Relaxed structures: Cd(0001) on Si-ended La2SiO5(010) (X1 oxyorthosilicate structure)

The metal film is strained to fit the substrate, and the learned potential PET-MAD placed it. DFT then relaxed the substrate's upper half and the film's two nearest planes, with the rest of the film rigid.

The strained film alone (60 Cd atoms), relaxed in r2SCAN+rVV10:
60
Lattice="-2.9526 8.806 0 -14.0626 0 0 0 0 35.8077" pbc="T T F"
Cd -3.758 0.102 22.14
Cd -9.763 1.283 22.086
Cd -7.74 3.64 22.144
Cd -13.767 4.79 22.141
Cd -14.75 7.723 22.133
Cd -6.77 0.693 22.223
Cd -12.793 1.866 22.166
Cd -1.741 2.436 22.153
Cd -4.735 3.039 22.178
Cd -10.763 4.203 22.205
Cd -2.708 5.388 22.192
Cd -5.723 5.965 22.164
Cd -8.745 6.555 22.177
Cd -11.735 7.147 22.185
Cd -3.705 8.313 22.191
Cd -8.457 0.134 24.829
Cd -11.446 0.718 24.79
Cd -14.463 1.3 24.829
Cd -3.408 1.884 24.827
Cd -6.422 2.475 24.828
Cd -9.427 3.054 24.816
Cd -12.443 3.648 24.826
Cd -15.446 4.232 24.817
Cd -4.393 4.823 24.821
Cd -7.405 5.407 24.824
Cd -10.419 5.998 24.828
Cd -13.426 6.588 24.81
Cd -16.428 7.177 24.825
Cd -5.381 7.759 24.822
Cd -8.387 8.344 24.817
Cd -3.768 0.107 27.42
Cd -6.777 0.694 27.42
Cd -9.787 1.281 27.42
Cd -12.796 1.868 27.42
Cd -1.743 2.455 27.42
Cd -4.752 3.042 27.42
Cd -7.761 3.63 27.42
Cd -10.771 4.217 27.42
Cd -13.78 4.804 27.42
Cd -2.727 5.391 27.42
Cd -5.736 5.978 27.42
Cd -8.746 6.565 27.42
Cd -11.755 7.152 27.42
Cd -14.764 7.739 27.42
Cd -3.711 8.326 27.42
Cd -8.455 0.107 30.206
Cd -11.465 0.694 30.206
Cd -14.474 1.281 30.206
Cd -3.421 1.868 30.206
Cd -6.43 2.455 30.206
Cd -9.44 3.042 30.206
Cd -12.449 3.629 30.206
Cd -15.458 4.217 30.206
Cd -4.405 4.804 30.206
Cd -7.414 5.391 30.206
Cd -10.424 5.978 30.206
Cd -13.433 6.565 30.206
Cd -16.443 7.152 30.206
Cd -5.389 7.739 30.206
Cd -8.399 8.326 30.206

The substrate's slab alone (32 La, 80 O and 16 Si atoms), relaxed in r2SCAN+rVV10:
128
Lattice="-2.9526 8.806 0 -14.0626 0 0 0 0 35.8077" pbc="T T F"
O -13.919 1.628 5.527
O -6.888 1.628 5.527
O -11.511 3.244 5.532
O -4.48 3.244 5.532
La -13.832 4.058 5.5
La -6.801 4.058 5.5
O -15.733 5.213 5.527
O -8.702 5.213 5.527
La -11.709 1.111 5.811
La -4.678 1.111 5.811
O -12.868 8.275 6.487
O -5.837 8.275 6.487
La -10.128 4.529 7.015
La -3.097 4.529 7.015
O -12.559 5.578 7.096
O -5.528 5.578 7.096
La -8.105 1.136 7.429
La -1.074 1.136 7.429
O -14.883 3.433 7.473
O -7.852 3.433 7.473
Si -12.607 7.134 7.601
Si -5.576 7.134 7.601
O -10.312 1.999 7.805
O -3.28 1.999 7.805
O -12.678 1.006 8.055
O -5.646 1.006 8.055
O -11.203 7.541 8.376
O -4.171 7.541 8.376
O -13.745 7.122 8.813
O -6.714 7.122 8.813
Si -11.496 1.809 8.922
Si -4.465 1.809 8.922
La -13.957 4.657 9.191
La -6.926 4.657 9.191
O -9.189 5.478 9.228
O -2.157 5.478 9.228
O -11.879 3.332 9.354
O -4.848 3.332 9.354
La -16.01 7.829 9.542
La -8.979 7.829 9.542
O -7.747 0.836 10.131
O -0.716 0.836 10.131
O -11.19 0.88 10.206
O -4.158 0.88 10.206
La -12.507 7.848 10.911
La -5.475 7.848 10.911
O -15.148 3.371 11.02
O -8.116 3.371 11.02
La -10.441 4.504 10.999
La -3.409 4.504 10.999
O -12.673 5.478 11.103
O -5.642 5.478 11.103
Si -7.934 1.794 11.424
Si -0.902 1.794 11.424
O -10.307 7.014 11.508
O -3.276 7.014 11.508
O -14.865 7.628 11.762
O -7.834 7.628 11.762
O -9.19 1.211 12.289
O -2.159 1.211 12.289
O -13.736 1.808 12.521
O -6.705 1.808 12.521
Si -16.12 7.032 12.609
Si -9.089 7.032 12.609
O -11.326 3.406 12.946
O -4.294 3.406 12.946
La -13.592 4.35 12.977
La -6.56 4.35 12.977
O -8.899 5.467 13.022
O -1.868 5.467 13.022
La -11.502 1.004 13.056
La -4.471 1.004 13.056
O -12.969 7.897 13.859
O -5.938 7.897 13.859
O -16.408 7.958 13.886
O -9.377 7.958 13.886
La -7.972 1.167 14.704
La -0.941 1.167 14.704
O -14.831 3.549 14.776
O -7.8 3.549 14.776
La -10.09 4.194 14.817
La -3.059 4.194 14.817
O -12.227 5.489 14.814
O -5.195 5.489 14.814
O -12.635 1.228 15.206
O -5.604 1.228 15.206
Si -12.593 7.05 15.172
Si -5.561 7.05 15.172
O -10.194 1.726 15.393
O -3.163 1.726 15.393
O -11.421 7.838 16.022
O -4.39 7.838 16.022
Si -11.556 1.7 16.305
Si -4.524 1.7 16.305
O -13.786 6.893 16.305
O -6.755 6.893 16.305
La -16.053 7.525 16.282
La -9.022 7.525 16.282
O -9.209 5.231 16.797
O -2.178 5.231 16.797
O -11.603 3.217 16.881
O -4.571 3.217 16.881
La -13.79 4.441 16.916
La -6.759 4.441 16.916
O -14.407 1.969 17.07
O -7.376 1.969 17.07
O -11.684 0.584 17.51
O -4.653 0.584 17.51
O -12.027 5.598 18.441
O -4.996 5.598 18.441
La -12.404 7.945 18.45
La -5.372 7.945 18.45
O -16.735 8.009 18.465
O -9.704 8.009 18.465
La -10.287 4.278 18.614
La -3.255 4.278 18.614
Si -14.707 2.101 18.666
Si -7.676 2.101 18.666
O -14.897 3.717 18.907
O -7.865 3.717 18.907
Si -12.58 0.193 18.97
Si -5.548 0.193 18.97
O -9.033 1.357 19.086
O -2.002 1.357 19.086
O -13.311 1.575 19.453
O -6.279 1.575 19.453
O -14.359 8.275 19.747
O -7.328 8.275 19.747

The strained film alone (60 Cd atoms), relaxed in r2SCAN+rVV10:
60
Lattice="-2.9526 8.806 0 -14.0626 0 0 0 0 35.8077" pbc="T T F"
Cd -3.714 0.052 22.33
Cd -6.724 0.639 22.33
Cd -9.733 1.226 22.33
Cd -12.743 1.813 22.33
Cd -1.689 2.4 22.33
Cd -4.699 2.987 22.33
Cd -7.708 3.574 22.33
Cd -10.717 4.161 22.33
Cd -13.727 4.748 22.33
Cd -2.674 5.335 22.33
Cd -5.683 5.922 22.33
Cd -8.692 6.51 22.33
Cd -11.702 7.097 22.33
Cd -14.711 7.684 22.33
Cd -3.658 8.271 22.33
Cd -8.4 0.077 24.97
Cd -11.409 0.664 24.97
Cd -14.418 1.251 24.97
Cd -3.365 1.838 24.97
Cd -6.374 2.425 24.97
Cd -9.384 3.012 24.97
Cd -12.393 3.599 24.97
Cd -15.403 4.186 24.97
Cd -4.349 4.773 24.97
Cd -7.359 5.361 24.97
Cd -10.368 5.948 24.97
Cd -13.377 6.535 24.97
Cd -16.387 7.122 24.97
Cd -5.333 7.709 24.97
Cd -8.343 8.296 24.97
Cd -3.716 0.058 27.559
Cd -6.725 0.645 27.559
Cd -9.734 1.233 27.559
Cd -12.744 1.82 27.559
Cd -1.691 2.407 27.559
Cd -4.7 2.994 27.559
Cd -7.709 3.581 27.559
Cd -10.719 4.168 27.559
Cd -13.728 4.755 27.559
Cd -2.675 5.342 27.559
Cd -5.684 5.929 27.559
Cd -8.693 6.516 27.559
Cd -11.703 7.103 27.559
Cd -14.712 7.69 27.559
Cd -3.659 8.277 27.559
Cd -8.403 0.058 30.344
Cd -11.413 0.645 30.344
Cd -14.422 1.232 30.344
Cd -3.369 1.82 30.344
Cd -6.378 2.407 30.344
Cd -9.387 2.994 30.344
Cd -12.397 3.581 30.344
Cd -15.406 4.168 30.344
Cd -4.353 4.755 30.344
Cd -7.362 5.342 30.344
Cd -10.372 5.929 30.344
Cd -13.381 6.516 30.344
Cd -16.39 7.103 30.344
Cd -5.337 7.69 30.344
Cd -8.347 8.277 30.344
